Relaxed structures: WPd2

Films of WPd2 with (100) faces were cut to different thicknesses. Each has the bulk's composition, and bare surfaces. Indices refer to the conventional cell of the ordered crystal (Immm). On the cubic axes of the simpler crystal in which Pd and W aren't told apart, (100) is of the type {110}. The in-plane lattice was held at the bulk's, and all atoms relaxed.

The (100) surface of WPd2 (Immm), 4.1 Å film, relaxed in r2SCAN:
9
Lattice="8.2066 0 0 0 3.9375 0 0 0 15.7424" pbc="T T F"
Pd 1.352 1.969 6.511
Pd 6.854 1.969 6.511
W 4.103 1.969 6.74
W 0 0 7.871
Pd 2.659 0 7.871
Pd 5.548 0 7.871
W 4.103 1.969 9.002
Pd 1.352 1.969 9.232
Pd 6.854 1.969 9.232

The (100) surface of WPd2 (Immm), 4.1 Å film, relaxed in PBEsol:
9
Lattice="8.1637 0 0 0 3.9124 0 0 0 15.7424" pbc="T T F"
Pd 1.346 1.956 6.525
Pd 6.818 1.956 6.525
W 4.082 1.956 6.734
W 0 0 7.871
Pd 2.65 0 7.871
Pd 5.514 0 7.871
W 4.082 1.956 9.009
Pd 1.346 1.956 9.217
Pd 6.818 1.956 9.217

The (100) surface of WPd2 (Immm), 5.5 Å film, relaxed in r2SCAN:
12
Lattice="8.2066 0 0 0 3.9375 0 0 0 17.1135" pbc="T T F"
Pd 1.372 1.969 6.467
Pd 6.835 1.969 6.467
W 4.103 1.969 7.056
W 0 0 7.61
Pd 2.68 0 7.755
Pd 5.526 0 7.755
Pd 1.423 1.969 9.359
Pd 6.784 1.969 9.359
W 4.103 1.969 9.504
W 0 0 10.058
Pd 2.732 0 10.647
Pd 5.475 0 10.647

The (100) surface of WPd2 (Immm), 5.5 Å film, relaxed in PBEsol:
12
Lattice="8.1637 0 0 0 3.9124 0 0 0 17.1135" pbc="T T F"
Pd 1.37 1.956 6.492
Pd 6.794 1.956 6.492
W 4.082 1.956 7.02
W 0 0 7.637
Pd 2.673 0 7.763
Pd 5.49 0 7.763
Pd 1.409 1.956 9.351
Pd 6.755 1.956 9.351
W 4.082 1.956 9.476
W 0 0 10.093
Pd 2.712 0 10.622
Pd 5.452 0 10.622

The (100) surface of WPd2 (Immm), 6.9 Å film, relaxed in r2SCAN:
15
Lattice="8.2066 0 0 0 3.9375 0 0 0 18.4847" pbc="T T F"
Pd 1.363 1.969 6.535
Pd 6.844 1.969 6.535
W 4.103 1.969 6.73
Pd 2.741 0 7.751
Pd 5.466 0 7.751
W 0 0 7.88
Pd 1.368 1.969 9.242
W 4.103 1.969 9.242
Pd 6.839 1.969 9.242
W 0 0 10.605
Pd 2.741 0 10.734
Pd 5.466 0 10.734
W 4.103 1.969 11.755
Pd 1.363 1.969 11.949
Pd 6.844 1.969 11.949

The (100) surface of WPd2 (Immm), 6.9 Å film, relaxed in PBEsol:
15
Lattice="8.1637 0 0 0 3.9124 0 0 0 18.4847" pbc="T T F"
Pd 1.359 1.956 6.553
Pd 6.805 1.956 6.553
W 4.082 1.956 6.735
Pd 2.725 0 7.764
Pd 5.438 0 7.764
W 0 0 7.861
Pd 1.356 1.956 9.242
W 4.082 1.956 9.242
Pd 6.808 1.956 9.242
W 0 0 10.624
Pd 2.725 0 10.721
Pd 5.438 0 10.721
W 4.082 1.956 11.75
Pd 1.359 1.956 11.932
Pd 6.805 1.956 11.932
